Relaxed structures from a DFT study of the (433) twin boundary in β-Sn

They can include metastable forms and reference structures, such as a clean host or a free molecule. Learned potentials proposed many of the starting structures, and made any amorphous part.

One form of the boundary (Sn72), relaxed in r2SCAN:
72
Lattice="6.6919 0 0 0.3072 10.4555 0 0 0 28.8261" pbc="T T T"
Sn 6.573 9.418 0.295
Sn 5.118 2.566 0.55
Sn 1.532 2.971 1.113
Sn 0.262 6.614 1.291
Sn 3.251 6.961 1.849
Sn 1.802 0.071 2.031
Sn 4.756 0.404 2.699
Sn 3.433 4.256 3.126
Sn 6.409 4.316 3.187
Sn 5.395 8.011 3.756
Sn 1.756 8.492 4.289
Sn 0.28 1.58 4.448
Sn 3.216 1.867 4.939
Sn 1.542 5.674 5.108
Sn 3.988 9.554 6.268
Sn 5.623 3.356 6.479
Sn 5.44 6.362 6.502
Sn 6.966 9.833 6.551
Sn 2.702 5.619 7.757
Sn 3.566 1.757 8.033
Sn 0.62 1.618 8.443
Sn 2.301 8.457 8.557
Sn 5.993 7.891 9.137
Sn 0.33 4.512 9.325
Sn 4.113 4.054 9.986
Sn 5.207 0.287 10.207
Sn 2.204 0.038 10.822
Sn 3.705 6.878 10.995
Sn 0.747 6.539 11.584
Sn 1.807 2.982 11.672
Sn 5.568 2.473 12.333
Sn 0.347 9.327 12.62
Sn 4.067 9.017 13.113
Sn 5.237 5.342 13.35
Sn 2.262 5.026 13.942
Sn 3.366 1.4 14.106
Sn 0.426 1.038 14.708
Sn 1.881 7.889 14.963
Sn 5.467 7.484 15.527
Sn 6.737 3.841 15.704
Sn 3.748 3.494 16.262
Sn 5.197 10.384 16.444
Sn 2.243 10.051 17.112
Sn 3.566 6.199 17.539
Sn 0.59 6.139 17.6
Sn 1.605 2.445 18.169
Sn 5.243 1.964 18.702
Sn 6.719 8.876 18.861
Sn 3.784 8.588 19.352
Sn 5.457 4.782 19.522
Sn 3.011 0.902 20.681
Sn 1.559 4.093 20.915
Sn 1.376 7.099 20.892
Sn 0.034 0.622 20.964
Sn 4.297 4.837 22.17
Sn 3.433 8.698 22.446
Sn 6.379 8.837 22.856
Sn 4.698 1.999 22.97
Sn 1.006 2.564 23.55
Sn 6.669 5.943 23.738
Sn 2.886 6.402 24.399
Sn 1.792 10.168 24.62
Sn 4.795 10.418 25.235
Sn 3.294 3.577 25.408
Sn 6.252 3.916 25.997
Sn 5.192 7.474 26.085
Sn 1.431 7.983 26.747
Sn 6.652 1.128 27.033
Sn 2.932 1.438 27.526
Sn 1.762 5.113 27.763
Sn 4.737 5.43 28.355
Sn 3.633 9.055 28.519

One form of the boundary (Sn72), relaxed in r2SCAN:
72
Lattice="6.6919 0 0 0.3072 10.4555 0 0 0 28.8262" pbc="T T T"
Sn 0.346 9.327 0.445
Sn 5.567 2.472 0.731
Sn 1.806 2.981 1.392
Sn 0.746 6.539 1.481
Sn 3.704 6.878 2.069
Sn 2.202 0.037 2.242
Sn 5.205 0.287 2.858
Sn 4.112 4.053 3.078
Sn 0.329 4.511 3.739
Sn 5.992 7.891 3.927
Sn 2.299 8.457 4.507
Sn 0.62 1.617 4.621
Sn 3.566 1.758 5.032
Sn 2.7 5.618 5.307
Sn 6.966 9.833 6.515
Sn 5.624 3.357 6.584
Sn 5.438 6.363 6.562
Sn 3.988 9.553 6.796
Sn 1.541 5.674 7.955
Sn 3.216 1.867 8.126
Sn 0.281 1.581 8.616
Sn 1.758 8.492 8.775
Sn 5.396 8.011 9.309
Sn 3.433 4.258 9.936
Sn 6.409 4.316 9.879
Sn 4.757 0.405 10.365
Sn 1.803 0.072 11.033
Sn 3.252 6.961 11.215
Sn 0.264 6.615 11.773
Sn 1.535 2.972 11.951
Sn 5.12 2.567 12.515
Sn 6.574 9.418 12.769
Sn 3.634 9.056 13.371
Sn 4.738 5.43 13.535
Sn 1.764 5.114 14.128
Sn 2.933 1.439 14.365
Sn 6.653 1.129 14.858
Sn 1.432 7.984 15.144
Sn 5.193 7.474 15.805
Sn 6.253 3.916 15.894
Sn 3.295 3.578 16.482
Sn 4.797 10.418 16.655
Sn 1.794 10.169 17.271
Sn 2.888 6.402 17.491
Sn 6.67 5.944 18.152
Sn 1.008 2.565 18.34
Sn 4.7 1.999 18.92
Sn 6.379 8.839 19.034
Sn 3.433 8.698 19.445
Sn 4.299 4.837 19.72
Sn 0.033 0.622 20.928
Sn 1.561 4.093 20.975
Sn 1.375 7.099 20.997
Sn 3.011 0.902 21.209
Sn 5.458 4.782 22.369
Sn 3.783 8.588 22.539
Sn 6.718 8.875 23.029
Sn 5.241 1.964 23.188
Sn 1.604 2.444 23.722
Sn 0.59 6.14 24.292
Sn 3.566 6.198 24.35
Sn 2.242 10.051 24.778
Sn 5.197 10.383 25.446
Sn 3.747 3.494 25.628
Sn 6.736 3.841 26.186
Sn 5.464 7.484 26.364
Sn 1.879 7.889 26.928
Sn 0.425 1.037 27.182
Sn 3.365 1.399 27.784
Sn 2.261 5.025 27.949
Sn 5.235 5.341 28.541
Sn 4.066 9.017 28.778

One form of the boundary (Sn72), relaxed in r2SCAN:
72
Lattice="6.6919 0 0 0.3072 10.4555 0 0 0 28.8263" pbc="T T T"
Sn 0.358 6.878 0.102
Sn 5.549 0.037 0.274
Sn 1.86 0.287 0.89
Sn 0.766 4.053 1.111
Sn 3.675 4.511 1.771
Sn 2.646 7.891 1.96
Sn 5.646 8.457 2.54
Sn 3.966 1.617 2.653
Sn 0.22 1.757 3.064
Sn 6.046 5.618 3.34
Sn 3.62 9.833 4.547
Sn 2.278 3.357 4.617
Sn 2.092 6.363 4.595
Sn 0.642 9.553 4.828
Sn 4.887 5.674 5.988
Sn 6.562 1.867 6.158
Sn 3.627 1.581 6.648
Sn 5.103 8.492 6.808
Sn 2.049 8.011 7.341
Sn 3.063 4.316 7.911
Sn 6.779 4.257 7.969
Sn 1.411 0.405 8.398
Sn 5.148 0.072 9.066
Sn 6.598 6.961 9.248
Sn 3.609 6.615 9.805
Sn 4.881 2.972 9.983
Sn 1.774 2.567 10.547
Sn 3.228 9.418 10.802
Sn 0.288 9.056 11.404
Sn 1.392 5.43 11.568
Sn 5.109 5.114 12.16
Sn 6.279 1.439 12.397
Sn 3.307 1.129 12.89
Sn 4.778 7.984 13.176
Sn 1.847 7.474 13.838
Sn 2.907 3.916 13.926
Sn 6.641 3.578 14.515
Sn 1.451 10.418 14.687
Sn 5.139 10.169 15.303
Sn 6.233 6.402 15.524
Sn 3.324 5.944 16.185
Sn 4.353 2.565 16.373
Sn 1.353 1.999 16.953
Sn 3.033 8.838 17.066
Sn 6.779 8.698 17.477
Sn 0.953 4.837 17.753
Sn 3.379 0.622 18.96
Sn 4.907 4.093 19.008
Sn 4.721 7.099 19.03
Sn 6.357 0.902 19.241
Sn 2.112 4.782 20.401
Sn 0.437 8.588 20.572
Sn 3.373 8.875 21.061
Sn 1.896 1.964 21.221
Sn 4.95 2.444 21.754
Sn 3.936 6.139 22.324
Sn 0.22 6.198 22.382
Sn 5.588 10.051 22.811
Sn 1.851 10.383 23.479
Sn 0.401 3.494 23.661
Sn 3.39 3.841 24.219
Sn 2.118 7.484 24.396
Sn 5.225 7.889 24.96
Sn 3.771 1.037 25.215
Sn 6.711 1.4 25.817
Sn 5.607 5.025 25.981
Sn 1.89 5.341 26.573
Sn 0.72 9.017 26.81
Sn 3.692 9.327 27.303
Sn 2.221 2.472 27.59
Sn 5.152 2.981 28.251
Sn 4.092 6.539 28.34

One form of the boundary (Sn70), relaxed in r2SCAN:
70
Lattice="6.6919 0 0 0.3072 10.4555 0 0 0 28.1669" pbc="T T T"
Sn 4.166 0.147 0.332
Sn 3.056 3.797 0.528
Sn 5.974 4.232 1.165
Sn 4.855 7.73 1.254
Sn 1.124 8.157 1.845
Sn 6.442 1.348 2.003
Sn 2.71 1.638 2.679
Sn 1.565 5.322 2.845
Sn 4.49 5.657 3.48
Sn 3.289 9.162 3.745
Sn 6.207 9.664 4.103
Sn 4.821 2.733 4.598
Sn 1.11 3.338 5.04
Sn 6.724 6.913 5.126
Sn 1.423 0.481 5.655
Sn 2.826 7.306 6.256
Sn 3.422 4.454 6.673
Sn 5.445 0.898 7.063
Sn 6.325 4.778 7.295
Sn 5.262 8.393 7.676
Sn 2.702 0.334 8.242
Sn 1.192 6.882 8.852
Sn 2.447 3.166 9.129
Sn 6.227 2.646 9.5
Sn 0.868 9.674 9.984
Sn 4.599 9.258 10.531
Sn 5.744 5.582 10.658
Sn 2.789 5.414 11.1
Sn 3.942 1.69 11.386
Sn 0.996 1.375 12.117
Sn 2.388 8.186 12.256
Sn 6.131 7.744 12.811
Sn 0.624 4.253 12.952
Sn 4.335 3.839 13.526
Sn 5.487 0.157 13.795
Sn 2.833 10.309 14.415
Sn 3.943 6.659 14.611
Sn 1.025 6.223 15.249
Sn 2.144 2.725 15.337
Sn 5.875 2.298 15.929
Sn 0.557 9.108 16.087
Sn 4.29 8.818 16.763
Sn 5.434 5.134 16.929
Sn 2.509 4.799 17.564
Sn 3.711 1.294 17.828
Sn 0.793 0.792 18.186
Sn 2.178 7.722 18.682
Sn 5.889 7.117 19.123
Sn 0.275 3.542 19.209
Sn 5.576 9.974 19.738
Sn 4.173 3.149 20.339
Sn 3.577 6.001 20.756
Sn 1.555 9.558 21.147
Sn 0.674 5.678 21.378
Sn 1.737 2.062 21.76
Sn 4.297 10.121 22.325
Sn 5.807 3.573 22.935
Sn 4.552 7.289 23.213
Sn 0.772 7.809 23.584
Sn 6.131 0.781 24.067
Sn 2.4 1.198 24.615
Sn 1.255 4.873 24.741
Sn 4.21 5.042 25.184
Sn 3.057 8.766 25.469
Sn 6.003 9.08 26.2
Sn 4.611 2.27 26.339
Sn 0.868 2.711 26.894
Sn 6.375 6.203 27.036
Sn 2.665 6.617 27.61
Sn 1.512 10.299 27.879

The cleaved cell (Sn70), relaxed in r2SCAN:
70
Lattice="6.6919 0 0 0.3072 10.4555 0 0 0 41.1657" pbc="T T F"
Sn 1.767 7.219 6.889
Sn 0.991 10.175 7.279
Sn 6.521 3.178 7.742
Sn 6.103 6.159 8.318
Sn 5.149 9.691 8.712
Sn 3.216 5.542 8.901
Sn 4.097 2.185 9.108
Sn 2.502 8.621 9.558
Sn 1.294 1.437 9.732
Sn 0.746 4.511 10.54
Sn 6.498 7.859 10.796
Sn 5.569 0.475 11.415
Sn 4.705 3.788 11.567
Sn 3.926 6.737 11.807
Sn 3.064 10.439 12.357
Sn 2.168 2.913 12.876
Sn 1.284 6.416 13.169
Sn 0.616 9.34 13.703
Sn 6.075 2.391 13.879
Sn 4.425 8.649 14.443
Sn 5.423 5.426 14.488
Sn 3.658 1.34 15.341
Sn 2.653 4.679 15.339
Sn 0.905 0.623 16.223
Sn 2.206 7.744 16.321
Sn 0.217 3.547 16.704
Sn 6.039 7.03 16.923
Sn 5.358 9.899 17.231
Sn 4.182 3.151 17.954
Sn 3.586 6.011 18.381
Sn 1.331 9.547 19.017
Sn 0.759 5.494 19.111
Sn 1.745 2.076 19.404
Sn 4.156 10.016 19.874
Sn 5.767 3.451 20.573
Sn 4.49 7.237 20.889
Sn 0.707 7.551 21.344
Sn 6.094 0.608 21.518
Sn 2.35 1.088 22.237
Sn 1.205 4.722 22.486
Sn 4.181 4.904 22.748
Sn 2.976 8.66 23.128
Sn 5.949 9.01 23.788
Sn 4.532 2.162 23.962
Sn 0.768 2.532 24.547
Sn 6.212 6.104 24.675
Sn 2.533 6.526 25.305
Sn 1.431 10.164 25.535
Sn 4.379 10.447 26.066
Sn 2.998 3.652 26.272
Sn 5.952 3.991 26.912
Sn 4.758 7.643 27.103
Sn 1.009 7.976 27.552
Sn 6.263 1.117 27.931
Sn 2.603 1.586 28.503
Sn 1.424 5.149 28.642
Sn 4.354 5.513 29.266
Sn 3.119 9.116 29.342
Sn 5.983 9.467 30.236
Sn 4.679 2.675 30.373
Sn 0.926 2.977 30.682
Sn 6.645 6.664 31.003
Sn 2.844 7.023 31.503
Sn 1.419 0.191 31.725
Sn 3.64 4.41 32.605
Sn 5.282 0.853 32.714
Sn 4.819 8.3 33.234
Sn 1.269 3.041 33.649
Sn 6.126 5.536 33.666
Sn 2.801 0.277 34.277

The cleaved cell (Sn70), relaxed in r2SCAN:
70
Lattice="6.6919 0 0 0.3072 10.4555 0 0 0 41.1657" pbc="T T F"
Sn 6.072 1.035 6.317
Sn 5.63 8.677 7.212
Sn 3.402 1.195 7.603
Sn 2.128 3.937 7.806
Sn 1.347 6.905 8.039
Sn 1.327 10.03 8.615
Sn 6.277 2.743 8.797
Sn 5.898 5.628 9.692
Sn 4.813 9.286 9.939
Sn 2.988 5.208 10.343
Sn 3.894 1.738 10.518
Sn 2.374 8.078 11.023
Sn 0.961 1.33 11.117
Sn 0.617 4.251 12.04
Sn 6.271 7.669 12.034
Sn 5.456 0.17 12.82
Sn 4.417 3.809 12.76
Sn 2.826 10.17 13.481
Sn 3.893 6.687 13.633
Sn 2.152 2.617 14.368
Sn 1.069 6.108 14.415
Sn 5.914 2.224 15.085
Sn 0.513 9.001 15.08
Sn 5.376 5.103 15.948
Sn 4.28 8.674 15.883
Sn 2.515 4.621 16.704
Sn 3.654 1.17 16.801
Sn 0.768 0.676 17.267
Sn 2.137 7.634 17.78
Sn 5.872 7.02 18.213
Sn 0.207 3.431 18.286
Sn 5.525 9.894 18.783
Sn 4.089 3.076 19.344
Sn 3.544 5.943 19.823
Sn 1.486 9.465 20.203
Sn 0.663 5.515 20.499
Sn 1.66 2.002 20.799
Sn 4.199 10.098 21.349
Sn 5.598 3.549 22.043
Sn 4.484 7.283 22.265
Sn 0.694 7.775 22.623
Sn 6.08 0.742 23.037
Sn 2.35 1.161 23.643
Sn 1.155 4.815 23.766
Sn 4.078 5.038 24.273
Sn 2.958 8.714 24.505
Sn 5.898 9.091 25.213
Sn 4.539 2.219 25.363
Sn 0.805 2.626 25.911
Sn 6.305 6.209 26.022
Sn 2.52 6.684 26.749
Sn 1.425 10.204 26.903
Sn 4.009 0.169 27.595
Sn 3.01 3.852 27.634
Sn 5.956 4.152 28.232
Sn 4.831 7.731 28.379
Sn 6.358 1.298 29.179
Sn 1.014 8.211 29.154
Sn 2.54 1.768 29.89
Sn 1.359 5.31 30.246
Sn 4.523 5.548 30.591
Sn 3.488 9.268 30.766
Sn 6.353 9.708 31.503
Sn 4.907 2.562 31.558
Sn 6.414 6.887 32.543
Sn 2.681 7.062 32.585
Sn 1.698 0.652 32.689
Sn 0.95 3.546 32.734
Sn 3.685 4.444 33.527
Sn 6.232 5.081 34.849

The cleaved cell (Sn70), relaxed in r2SCAN under constraints:
70
Lattice="6.6919 0 0 0.3072 10.4555 0 0 0 41.1657" pbc="T T F"
Sn 0.907 10.267 7.007
Sn 6.204 2.834 7.267
Sn 5.741 5.946 7.812
Sn 5.034 9.497 8.286
Sn 3.953 1.878 8.889
Sn 3.098 5.729 9.139
Sn 2.313 8.614 9.193
Sn 1.071 1.453 9.499
Sn 0.542 4.399 10.005
Sn 6.273 7.657 10.32
Sn 5.428 0.207 11.145
Sn 4.426 3.76 11.12
Sn 2.803 10.215 11.81
Sn 3.915 6.696 11.971
Sn 1.028 6.218 12.667
Sn 2.146 2.723 12.755
Sn 5.877 2.296 13.347
Sn 0.56 9.103 13.504
Sn 4.292 8.813 14.18
Sn 5.435 5.132 14.347
Sn 2.511 4.795 14.983
Sn 3.713 1.29 15.245
Sn 0.795 0.788 15.605
Sn 2.182 7.72 16.102
Sn 5.895 7.111 16.544
Sn 0.277 3.539 16.628
Sn 5.577 9.969 17.153
Sn 4.175 3.147 17.756
Sn 3.581 5.999 18.175
Sn 1.555 9.559 18.563
Sn 0.679 5.673 18.799
Sn 1.737 2.063 19.177
Sn 4.298 10.127 19.74
Sn 5.801 3.576 20.355
Sn 4.55 7.294 20.631
Sn 0.77 7.811 21
Sn 6.128 0.785 21.487
Sn 2.396 1.201 22.033
Sn 1.252 4.875 22.159
Sn 4.208 5.045 22.602
Sn 3.054 8.77 22.885
Sn 6 9.085 23.619
Sn 4.607 2.274 23.758
Sn 0.865 2.713 24.313
Sn 6.373 6.207 24.452
Sn 2.663 6.622 25.028
Sn 1.509 10.301 25.299
Sn 4.163 0.15 25.916
Sn 3.053 3.801 26.111
Sn 5.995 4.245 26.751
Sn 4.874 7.763 26.812
Sn 1.149 8.167 27.38
Sn 6.35 1.337 27.642
Sn 2.623 1.666 28.308
Sn 1.567 5.405 28.421
Sn 4.466 5.681 29.139
Sn 3.203 9.302 29.27
Sn 6.155 9.552 29.679
Sn 4.865 2.865 29.945
Sn 1.107 3.247 30.434
Sn 6.853 6.827 30.687
Sn 1.162 0.421 31.634
Sn 2.796 7.929 31.936
Sn 4.054 5.259 32.28
Sn 5.283 9.748 32.623
Sn 5.413 2.389 32.811
Sn 1.566 3.805 33.26
Sn 6.517 6.226 33.565
Sn 2.818 1.145 34.068
Sn 1.087 8.998 34.159

The cleaved cell (Sn70), relaxed in r2SCAN under constraints:
70
Lattice="6.6919 0 0 0.3072 10.4555 0 0 0 41.1657" pbc="T T F"
Sn 5.705 1.161 6.794
Sn 4.853 8.831 7.424
Sn 6.74 6.511 7.86
Sn 3.191 1.54 8.301
Sn 1.764 4.117 8.372
Sn 2.396 7.964 8.817
Sn 0.614 0.008 9.036
Sn 5.982 2.836 9.443
Sn 4.905 9.34 10.399
Sn 5.687 5.691 10.457
Sn 2.796 5.301 10.901
Sn 3.809 1.641 11.263
Sn 0.867 1.375 11.735
Sn 2.465 8.133 11.92
Sn 6.25 7.785 12.565
Sn 0.545 4.233 12.692
Sn 4.28 3.862 13.307
Sn 5.497 0.166 13.554
Sn 2.846 10.32 14.213
Sn 3.936 6.716 14.281
Sn 1.028 6.218 14.984
Sn 2.146 2.723 15.073
Sn 5.877 2.296 15.665
Sn 0.56 9.103 15.822
Sn 4.292 8.813 16.498
Sn 5.435 5.132 16.664
Sn 2.511 4.795 17.3
Sn 3.713 1.29 17.563
Sn 0.795 0.788 17.922
Sn 2.182 7.72 18.419
Sn 0.277 3.539 18.946
Sn 5.895 7.111 18.861
Sn 5.577 9.969 19.471
Sn 4.175 3.147 20.073
Sn 3.581 5.999 20.493
Sn 1.555 9.559 20.88
Sn 0.679 5.673 21.116
Sn 1.737 2.063 21.494
Sn 4.298 10.127 22.058
Sn 5.801 3.576 22.672
Sn 4.55 7.294 22.948
Sn 0.77 7.811 23.317
Sn 6.128 0.785 23.804
Sn 2.396 1.201 24.35
Sn 1.252 4.875 24.476
Sn 4.208 5.045 24.919
Sn 3.054 8.77 25.203
Sn 6 9.085 25.936
Sn 4.607 2.274 26.075
Sn 0.865 2.713 26.63
Sn 6.373 6.207 26.769
Sn 2.663 6.622 27.345
Sn 1.509 10.301 27.616
Sn 4.163 0.15 28.234
Sn 3.053 3.801 28.428
Sn 4.864 7.733 29.1
Sn 5.912 4.251 29.181
Sn 6.433 1.308 29.821
Sn 1.052 8.243 29.828
Sn 1.614 5.286 30.663
Sn 2.578 1.737 30.786
Sn 3.445 9.236 31.535
Sn 4.456 5.845 31.667
Sn 6.271 9.965 32.165
Sn 5.07 2.867 32.381
Sn 0.286 7.127 32.676
Sn 1.261 3.386 32.985
Sn 1.643 0.443 33.643
Sn 2.912 7.529 33.966
Sn 3.585 4.538 34.372
